Relaxed crystal structures

YAl3Se6 (R-3m), relaxed in r2SCAN+rVV10:
{"group": "R-3m", "cell": {"a": 3.897, "c": 54.163}, "sites": [["Y", "3a", 0, 0, 0], ["Al", "3b", 0, 0, 0.5], ["Al", "6c", 0, 0, 0.258], ["Se", "6c", 0, 0, 0.1909], ["Se", "6c", 0, 0, 0.3023], ["Se", "6c", 0, 0, 0.425]]}

YAl3Se6 (C2/c), relaxed in r2SCAN+rVV10:
{"group": "C2/c", "cell": {"a": 9.54, "b": 7.59, "c": 18.531, "beta": 130.8}, "sites": [["Y", "4e", 0, -0.0221, 0.25], ["Al", "4e", 0, 0.5029, 0.25], ["Al", "8f", -0.0196, 0.509, 0.0761], ["Se", "8f", 0.1952, 0.6542, 0.0698], ["Se", "8f", 0.1646, 0.3256, 0.2191], ["Se", "8f", 0.821, 0.6788, 0.1105]]}

YAl3Se6 (P-31m), relaxed in r2SCAN+rVV10:
{"group": "P-31m", "cell": {"a": 6.741, "c": 13.106}, "sites": [["Y", "2c", "1/3", "2/3", 0], ["Al", "6k", 0.3371, 0, 0.2929], ["Se", "6k", 0.3099, 0, 0.1191], ["Se", "6k", 0.668, 0, 0.3725]]}

YAl3Se6 (P1), relaxed in r2SCAN+rVV10:
{"group": "P1", "cell": {"a": 6.88, "b": 6.87, "c": 25.45, "alpha": 87.59, "beta": 94.44, "gamma": 119.94}, "sites": [["Se", "1a", 0, 0, 0], ["Se", "1a", 0.3353, 0.6702, -0.0006], ["Se", "1a", 0.668, 0.3353, 0.0006], ["Y", "1a", 0.6835, 0.0108, 0.0639], ["Y", "1a", 0.0088, 0.6551, 0.0638], ["Y", "1a", 0.3629, 0.3356, 0.0635], ["Se", "1a", 0.3604, -0.0067, 0.1296], ["Se", "1a", 0.0432, 0.3292, 0.1295], ["Se", "1a", 0.7066, 0.6754, 0.1295], ["Y", "1a", 0.0539, -0.0023, 0.1964], ["Se", "1a", 0.7208, -0.0051, 0.2596], ["Se", "1a", 0.0761, 0.6386, 0.2553], ["Se", "1a", 0.4323, 0.3544, 0.2559], ["Al", "1a", 0.4144, 0.6589, 0.2917], ["Al", "1a", 0.7521, 0.3333, 0.2899], ["Se", "1a", 0.1254, -0.0086, 0.3778], ["Se", "1a", 0.4475, 0.6528, 0.3874], ["Se", "1a", 0.7888, 0.3288, 0.3853], ["Al", "1a", 0.1248, 0.6756, 0.4143], ["Al", "1a", 0.4463, 0.3037, 0.4124], ["Se", "1a", 0.8352, 0.0123, 0.5022], ["Se", "1a", 0.1585, 0.6701, 0.5102], ["Se", "1a", 0.5004, 0.3371, 0.5078], ["Al", "1a", 0.1585, 0.0111, 0.5354], ["Al", "1a", 0.8364, 0.3178, 0.5382], ["Se", "1a", 0.2118, 0.0028, 0.631], ["Se", "1a", 0.5459, 0.6639, 0.6253], ["Se", "1a", 0.8701, 0.328, 0.6339], ["Al", "1a", 0.8692, -0.0222, 0.6586], ["Al", "1a", 0.547, 0.3488, 0.6614], ["Se", "1a", 0.9225, 0.0082, 0.7543], ["Se", "1a", 0.2576, 0.6829, 0.749], ["Se", "1a", 0.582, 0.3418, 0.7569], ["Al", "1a", 0.259, -0.0104, 0.7841], ["Al", "1a", 0.5808, 0.6821, 0.7827], ["Se", "1a", 0.2956, 0.0063, 0.8795], ["Se", "1a", 0.6316, 0.6748, 0.8784], ["Se", "1a", 0.9615, 0.3384, 0.873], ["Al", "1a", 0.971, 0.0235, 0.9062], ["Al", "1a", 0.2875, 0.6543, 0.9046]]}

YAl3Se6 (P1), relaxed in r2SCAN+rVV10:
{"group": "P1", "cell": {"a": 6.896, "b": 6.858, "c": 25.776, "alpha": 86.9, "beta": 96.61, "gamma": 119.99}, "sites": [["Se", "1a", 0, 0, 0], ["Se", "1a", 0.3327, 0.6637, 0.0007], ["Se", "1a", 0.6627, 0.329, -0.0007], ["Y", "1a", 0.6826, -0.0119, 0.0631], ["Y", "1a", 0.0364, 0.6627, 0.0627], ["Y", "1a", 0.3626, 0.3436, 0.0636], ["Se", "1a", 0.3885, 0.0043, 0.129], ["Se", "1a", 0.0483, 0.3237, 0.1282], ["Se", "1a", 0.7314, 0.668, 0.1282], ["Y", "1a", 0.0881, -0.0002, 0.1936], ["Se", "1a", 0.7704, 0.003, 0.2595], ["Se", "1a", 0.0532, 0.6501, 0.2649], ["Se", "1a", 0.4025, 0.3524, 0.2642], ["Al", "1a", 0.0898, 0.3367, 0.2981], ["Al", "1a", 0.7522, 0.6658, 0.2963], ["Se", "1a", 0.4331, 0.0065, 0.3833], ["Se", "1a", 0.1141, 0.3431, 0.3926], ["Se", "1a", 0.7729, 0.6718, 0.3905], ["Al", "1a", 0.1342, 0.6944, 0.4171], ["Al", "1a", 0.4576, 0.3229, 0.419], ["Se", "1a", 0.81, -0.013, 0.5066], ["Se", "1a", 0.1478, 0.6611, 0.5117], ["Se", "1a", 0.4923, 0.3288, 0.5141], ["Al", "1a", 0.5097, -0.0131, 0.5391], ["Al", "1a", 0.8346, 0.6807, 0.5419], ["Se", "1a", 0.5254, -0.004, 0.6338], ["Se", "1a", 0.1871, 0.3343, 0.6284], ["Se", "1a", 0.8691, 0.6699, 0.6367], ["Al", "1a", 0.8866, 0.0203, 0.6611], ["Al", "1a", 0.2117, 0.6502, 0.664], ["Se", "1a", 0.9014, -0.01, 0.756], ["Se", "1a", 0.2446, 0.6571, 0.7587], ["Se", "1a", 0.5627, 0.3162, 0.7508], ["Al", "1a", 0.5873, 0.0093, 0.7855], ["Al", "1a", 0.2635, 0.3159, 0.7841], ["Se", "1a", 0.6188, -0.0077, 0.8802], ["Se", "1a", 0.2817, 0.3237, 0.879], ["Se", "1a", 0.9466, 0.6599, 0.8739], ["Al", "1a", 0.9621, -0.0243, 0.9069], ["Al", "1a", 0.6434, 0.344, 0.9053]]}

YAl3Se6 (P1), relaxed in r2SCAN+rVV10:
{"group": "P1", "cell": {"a": 6.869, "b": 6.854, "c": 50.995, "alpha": 91.38, "beta": 86.71, "gamma": 119.92}, "sites": [["Se", "1a", 0, 0, 0], ["Se", "1a", 0.3359, 0.6703, -0.0003], ["Se", "1a", 0.6676, 0.335, 0.0003], ["Y", "1a", 0.652, 0.0104, 0.032], ["Y", "1a", 0.9768, 0.6549, 0.0319], ["Y", "1a", 0.3307, 0.3347, 0.0317], ["Se", "1a", 0.2976, -0.008, 0.0647], ["Se", "1a", 0.9788, 0.3313, 0.0648], ["Se", "1a", 0.6391, 0.6717, 0.0647], ["Y", "1a", 0.956, -0.0039, 0.0975], ["Se", "1a", 0.6117, -0.005, 0.1313], ["Se", "1a", 0.9426, 0.6629, 0.1314], ["Se", "1a", 0.2738, 0.3258, 0.1314], ["Y", "1a", 0.2612, -0.0073, 0.1638], ["Y", "1a", 0.929, 0.3281, 0.1639], ["Y", "1a", 0.5937, 0.6576, 0.1638], ["Se", "1a", 0.9089, -0.0092, 0.197], ["Se", "1a", 0.2508, 0.662, 0.1968], ["Se", "1a", 0.5794, 0.3202, 0.1968], ["Y", "1a", 0.5654, -0.0103, 0.2301], ["Se", "1a", 0.2007, -0.0139, 0.2618], ["Se", "1a", 0.9119, 0.3449, 0.26], ["Se", "1a", 0.5573, 0.631, 0.2597], ["Al", "1a", 0.8773, 0.6504, 0.2779], ["Al", "1a", 0.2158, 0.3244, 0.2769], ["Se", "1a", 0.5438, -0.0176, 0.3208], ["Se", "1a", 0.863, 0.6445, 0.3255], ["Se", "1a", 0.2045, 0.3186, 0.3245], ["Al", "1a", 0.8484, 0.2944, 0.3381], ["Al", "1a", 0.5258, 0.6659, 0.339], ["Se", "1a", 0.1908, 0.0008, 0.383], ["Se", "1a", 0.8546, 0.3281, 0.3856], ["Se", "1a", 0.5122, 0.6597, 0.3867], ["Al", "1a", 0.499, 0.0008, 0.3994], ["Al", "1a", 0.1751, 0.3076, 0.4008], ["Se", "1a", 0.5042, -0.0094, 0.447], ["Se", "1a", 0.8394, 0.6526, 0.4444], ["Se", "1a", 0.1615, 0.3179, 0.4484], ["Al", "1a", 0.1483, -0.0331, 0.4608], ["Al", "1a", 0.8235, 0.3367, 0.4623], ["Se", "1a", 0.1531, -0.0007, 0.5084], ["Se", "1a", 0.8103, 0.3301, 0.51], ["Se", "1a", 0.4882, 0.6719, 0.5059], ["Al", "1a", 0.4723, -0.0217, 0.5238], ["Al", "1a", 0.7972, 0.6724, 0.5223], ["Se", "1a", 0.459, -0.0112, 0.5715], ["Se", "1a", 0.802, 0.6621, 0.5699], ["Se", "1a", 0.1371, 0.3237, 0.5674], ["Al", "1a", 0.1211, 0.0078, 0.5853], ["Al", "1a", 0.446, 0.6379, 0.5837], ["Se", "1a", 0.1079, 0.0012, 0.633], ["Se", "1a", 0.786, 0.3431, 0.6289], ["Se", "1a", 0.4509, 0.6704, 0.6314], ["Al", "1a", 0.7699, 0.6494, 0.6468], ["Al", "1a", 0.0949, 0.3436, 0.6452], ["Se", "1a", 0.435, -0.0052, 0.6904], ["Se", "1a", 0.7567, 0.6599, 0.6945], ["Se", "1a", 0.0997, 0.3333, 0.6929], ["Al", "1a", 0.7437, 0.309, 0.7067], ["Al", "1a", 0.4188, 0.679, 0.7083], ["Se", "1a", 0.0841, 0.0145, 0.7518], ["Se", "1a", 0.7485, 0.3412, 0.7544], ["Se", "1a", 0.4056, 0.6724, 0.756], ["Al", "1a", 0.3924, 0.0146, 0.7682], ["Al", "1a", 0.0678, 0.3204, 0.7698], ["Se", "1a", 0.3972, 0.0049, 0.8159], ["Se", "1a", 0.7331, 0.6666, 0.8132], ["Se", "1a", 0.0546, 0.3313, 0.8174], ["Al", "1a", 0.0408, -0.0198, 0.8298], ["Al", "1a", 0.7169, 0.351, 0.8312], ["Se", "1a", 0.046, 0.0108, 0.8775], ["Se", "1a", 0.7048, 0.3433, 0.8788], ["Se", "1a", 0.3828, 0.6836, 0.8749], ["Al", "1a", 0.3673, -0.0088, 0.8924], ["Al", "1a", 0.6901, 0.6837, 0.8917], ["Se", "1a", 0.357, 0.0083, 0.9399], ["Se", "1a", 0.6928, 0.6752, 0.9394], ["Se", "1a", 0.0245, 0.3397, 0.9368], ["Al", "1a", 0.018, 0.0243, 0.9532], ["Al", "1a", 0.3357, 0.6554, 0.9525]]}

YAl3Se6 (P2/m), relaxed in r2SCAN+rVV10:
{"group": "P2/m", "cell": {"a": 7.186, "b": 11.339, "c": 6.667, "beta": 94.89}, "sites": [["Y", "1c", 0, 0, 0.5], ["Y", "1e", 0.5, 0.5, 0], ["Al", "4o", 0.1784, 0.1707, 0.1288], ["Al", "2n", 0.8347, 0.5, 0.6353], ["Se", "2m", 0.3329, 0, 0.2784], ["Se", "4o", 0.8646, 0.1797, 0.2293], ["Se", "2n", 0.8392, 0.5, 0.2774], ["Se", "4o", 0.3528, 0.6636, 0.2643]]}

YAl3Se6 (P2/m), relaxed in r2SCAN+rVV10:
{"group": "P2/m", "cell": {"a": 9.845, "b": 3.844, "c": 14.362, "beta": 91.59}, "sites": [["Y", "2m", 0.8389, 0, 0.0407], ["Al", "2n", 0.1387, 0.5, 0.2645], ["Al", "2m", 0.4599, 0, 0.2156], ["Al", "2m", 0.8041, 0, 0.3608], ["Se", "2n", 0.0477, 0.5, 0.1047], ["Se", "2m", 0.3708, 0, 0.0673], ["Se", "2m", 0.7013, 0, 0.2057], ["Se", "2n", 0.3808, 0.5, 0.3049], ["Se", "2m", 0.0564, 0, 0.346], ["Se", "2n", 0.748, 0.5, 0.4447]]}

YAl3Se6 (P21/m), relaxed in r2SCAN+rVV10:
{"group": "P2_1/m", "cell": {"a": 9.614, "b": 3.908, "c": 13.901, "beta": 89.48}, "sites": [["Y", "2e", 0.8043, 0.25, 0.0435], ["Al", "2e", 0.065, 0.75, 0.2794], ["Al", "2e", 0.4006, 0.25, 0.2098], ["Al", "2e", 0.7283, 0.25, 0.3784], ["Se", "2e", -0.0057, 0.75, 0.1156], ["Se", "2e", 0.3476, 0.25, 0.0458], ["Se", "2e", 0.6461, 0.25, 0.2145], ["Se", "2e", 0.3151, 0.75, 0.2989], ["Se", "2e", -0.0119, 0.25, 0.367], ["Se", "2e", 0.6674, 0.75, 0.4628]]}

YAl3Se6 (C2/c), relaxed in r2SCAN+rVV10:
{"group": "C2/c", "cell": {"a": 18.652, "b": 10.411, "c": 12.095, "beta": 121.06}, "sites": [["Y", "8f", 0.663, 0.7505, 0.7455], ["Al", "8f", 0.9227, -0.0133, 0.0151], ["Al", "8f", 0.754, 0.0163, 0.0105], ["Al", "8f", 0.581, -0.0042, -0.0047], ["Se", "8f", -0.0079, 0.1745, -0.0016], ["Se", "8f", 0.8926, -0.0117, 0.1849], ["Se", "8f", 0.7784, -0.0005, 0.8339], ["Se", "8f", 0.6638, 0.1778, 0.006], ["Se", "8f", 0.6729, 0.8285, 0.0009], ["Se", "8f", 0.5622, 0.0092, 0.1766]]}

YAl3Se6 (C2/c), relaxed in r2SCAN+rVV10:
{"group": "C2/c", "cell": {"a": 9.578, "b": 21.793, "c": 6.214, "beta": 129.3}, "sites": [["Y", "4e", 0, 0.3362, 0.25], ["Al", "4e", 0, 0.5063, 0.25], ["Al", "4e", 0, 0.1585, 0.25], ["Al", "4e", 0, 0.8308, 0.25], ["Se", "8f", 0.1734, 0.2255, 0.1861], ["Se", "8f", 0.169, 0.5608, 0.1491], ["Se", "8f", 0.183, 0.8898, 0.1894]]}

YAl3Se6 (P-1), relaxed in r2SCAN+rVV10:
{"group": "P-1", "cell": {"a": 20.805, "b": 11.967, "c": 10.702, "alpha": 90.99, "beta": 61.26, "gamma": 64.12}, "sites": [["Y", "2i", 0.9153, 0.2561, 0.0801], ["Y", "2i", 0.4161, 0.2545, 0.0832], ["Y", "2i", 0.083, 0.2458, 0.4181], ["Y", "2i", 0.5832, 0.247, 0.419], ["Al", "2i", 0.1335, 0.0114, 0.0047], ["Al", "2i", 0.8061, -0.014, 0.3278], ["Al", "2i", 0.4637, 0.002, 0.6659], ["Al", "2i", 0.6907, 0.0113, 0.9446], ["Al", "2i", 0.3635, -0.007, 0.2796], ["Al", "2i", 0.0332, -0.0046, 0.6006], ["Al", "2i", 0.8633, 0.5119, 0.502], ["Al", "2i", 0.3634, 0.5115, 0.5026], ["Al", "2i", 0.0393, 0.4841, 0.8306], ["Al", "2i", 0.5407, 0.4823, 0.8284], ["Al", "2i", 0.2056, 0.5047, 0.1657], ["Al", "2i", 0.7046, 0.5051, 0.1666], ["Se", "2i", 0.0972, 0.1847, 0.9011], ["Se", "2i", 0.5974, 0.1836, 0.8992], ["Se", "2i", 0.2778, 0.1702, 0.223], ["Se", "2i", 0.7776, 0.166, 0.2199], ["Se", "2i", 0.9471, 0.1784, 0.5548], ["Se", "2i", 0.4483, 0.1767, 0.5546], ["Se", "2i", 1.0037, 0.004, 0.1494], ["Se", "2i", 0.4922, 0.0035, 0.1637], ["Se", "2i", 0.1609, 0.0015, 0.4928], ["Se", "2i", 0.6713, -0.0024, 0.4747], ["Se", "2i", 0.3369, -0.0064, 0.8157], ["Se", "2i", 0.8272, -0.0074, 0.8229], ["Se", "2i", 0.9724, 0.3344, 0.2769], ["Se", "2i", 0.4723, 0.3345, 0.2776], ["Se", "2i", 0.1395, 0.3138, 0.6011], ["Se", "2i", 0.6421, 0.3126, 0.5982], ["Se", "2i", 0.3129, 0.3225, 0.9471], ["Se", "2i", 0.8113, 0.3229, 0.948], ["Se", "2i", 0.909, 0.5001, 0.0146], ["Se", "2i", 0.4102, 0.4981, 0.0133], ["Se", "2i", 0.0789, 0.4986, 0.344], ["Se", "2i", 0.5782, 0.4989, 0.3444], ["Se", "2i", 0.7404, 0.5058, 0.677], ["Se", "2i", 0.2406, 0.5056, 0.6777]]}

YAl3Se6 (P2), relaxed in r2SCAN+rVV10:
{"group": "P2", "cell": {"a": 12.364, "b": 15.344, "c": 12.392, "beta": 120.14}, "sites": [["Y", "1c", 0.5, 0.1667, 0], ["Y", "1b", 0, 0.1554, 0.5], ["Y", "1a", 0, 0.4874, 0], ["Y", "1d", 0.5, 0.4834, 0.5], ["Y", "1b", 0, 0.5015, 0.5], ["Y", "1a", 0, 0.8324, 0], ["Y", "1d", 0.5, 0.8389, 0.5], ["Y", "1c", 0.5, 0.8231, 0], ["Al", "2e", 0.2666, -0.0015, 0.1321], ["Al", "2e", 0.7777, -0.003, 0.1404], ["Al", "2e", 0.3688, -0.0003, 0.6377], ["Al", "2e", 0.864, -0.01, 0.6307], ["Al", "2e", 0.8622, 0.3195, 0.1354], ["Al", "2e", 0.8636, 0.3258, 0.6391], ["Al", "2e", 0.3633, 0.3354, 0.7306], ["Al", "2e", 0.3693, 0.3286, 0.231], ["Al", "2e", 0.8632, 0.6577, 0.7256], ["Al", "2e", 0.3604, 0.6616, 0.2217], ["Al", "2e", 0.2722, 0.668, 0.635], ["Al", "2e", 0.7654, 0.6597, 0.1367], ["Se", "2e", 0.2592, 0.114, -0.002], ["Se", "2e", 0.2443, 0.8776, -0.0037], ["Se", "2e", 0.238, 0.1121, 0.5048], ["Se", "2e", 0.2697, 0.877, 0.5074], ["Se", "2e", 0.084, -0.0093, 0.1547], ["Se", "2e", 0.5862, -0.005, 0.1507], ["Se", "2e", 0.0666, -0.0122, 0.6496], ["Se", "2e", 0.5709, -0.005, 0.6579], ["Se", "2e", -0.0025, 0.4437, 0.2432], ["Se", "2e", -0.0015, 0.2071, 0.2627], ["Se", "2e", 0.4929, 0.4499, 0.7298], ["Se", "2e", 0.4939, 0.2139, 0.7602], ["Se", "2e", 0.8436, 0.333, 0.9338], ["Se", "2e", 0.8487, 0.3363, 0.4369], ["Se", "2e", 0.3473, 0.3236, 0.4129], ["Se", "2e", 0.3466, 0.3292, 0.9132], ["Se", "2e", 0.7555, 0.778, 0.7541], ["Se", "2e", 0.7502, 0.542, 0.753], ["Se", "2e", 0.2666, 0.7813, 0.763], ["Se", "2e", 0.2382, 0.5459, 0.7333], ["Se", "2e", 0.0676, 0.661, 0.913], ["Se", "2e", 0.5616, 0.6666, 0.4123], ["Se", "2e", 0.5841, 0.6584, 0.933], ["Se", "2e", 0.0883, 0.6609, 0.4335]]}

YAl3Se6 (P1), relaxed in r2SCAN+rVV10:
{"group": "P1", "cell": {"a": 6.897, "b": 6.89, "c": 18.894, "alpha": 89.9, "beta": 89.67, "gamma": 120.02}, "sites": [["Se", "1a", 0, 0, 0], ["Se", "1a", 0.3413, 0.6616, -0.0014], ["Se", "1a", 0.6827, 0.3426, 0.0004], ["Y", "1a", 0.6593, 0.0089, 0.0841], ["Y", "1a", 0.0082, 0.6681, 0.0842], ["Y", "1a", 0.3482, 0.3212, 0.0838], ["Se", "1a", 0.3297, -0.0082, 0.171], ["Se", "1a", 0.0086, 0.3308, 0.1715], ["Se", "1a", 0.669, 0.6694, 0.1718], ["Al", "1a", 0.0028, 0.3109, 0.2954], ["Al", "1a", 0.6888, 0.6865, 0.2957], ["Se", "1a", -0.0093, -0.0023, 0.3473], ["Se", "1a", 0.3334, 0.6604, 0.3328], ["Se", "1a", 0.6724, 0.335, 0.3321], ["Al", "1a", 0.3368, 0.6557, 0.4591], ["Al", "1a", 0.6805, 0.3339, 0.4583], ["Se", "1a", 0.3554, -0.0037, 0.5048], ["Se", "1a", 0.0048, 0.3479, 0.5145], ["Se", "1a", 0.6525, 0.6421, 0.5102], ["Al", "1a", 0.0057, -0.0099, 0.541], ["Se", "1a", 0.0046, -0.005, 0.6665], ["Se", "1a", 0.3436, 0.6815, 0.6669], ["Se", "1a", 0.6647, 0.3414, 0.6691], ["Al", "1a", 0.356, 0.0079, 0.7087], ["Al", "1a", 0.6492, 0.6565, 0.7082], ["Se", "1a", 0.3343, 0.0002, 0.8384], ["Se", "1a", 0.0057, 0.3333, 0.8281], ["Se", "1a", 0.6749, 0.6729, 0.8374], ["Al", "1a", 0.0044, 0.0196, 0.8724], ["Al", "1a", 0.3218, 0.6504, 0.8697]]}

YAl3Se6 (P21/c), relaxed in r2SCAN+rVV10:
{"group": "P2_1/c", "cell": {"a": 7.453, "b": 11.016, "c": 12.068, "beta": 90.55}, "sites": [["Y", "4e", 0.1221, 0.0797, 0.3181], ["Al", "4e", 0.1363, 0.7461, 0.9399], ["Al", "4e", 0.2033, 0.0997, 0.9194], ["Al", "4e", 0.3826, 0.2123, 0.6511], ["Se", "4e", 0.0798, 0.694, 0.6256], ["Se", "4e", 0.1157, 0.1065, 0.584], ["Se", "4e", 0.1978, 0.5881, 0.3192], ["Se", "4e", 0.3183, 0.0816, 0.1049], ["Se", "4e", 0.3684, 0.6006, 0.9181], ["Se", "4e", 0.4107, 0.2423, 0.8451]]}
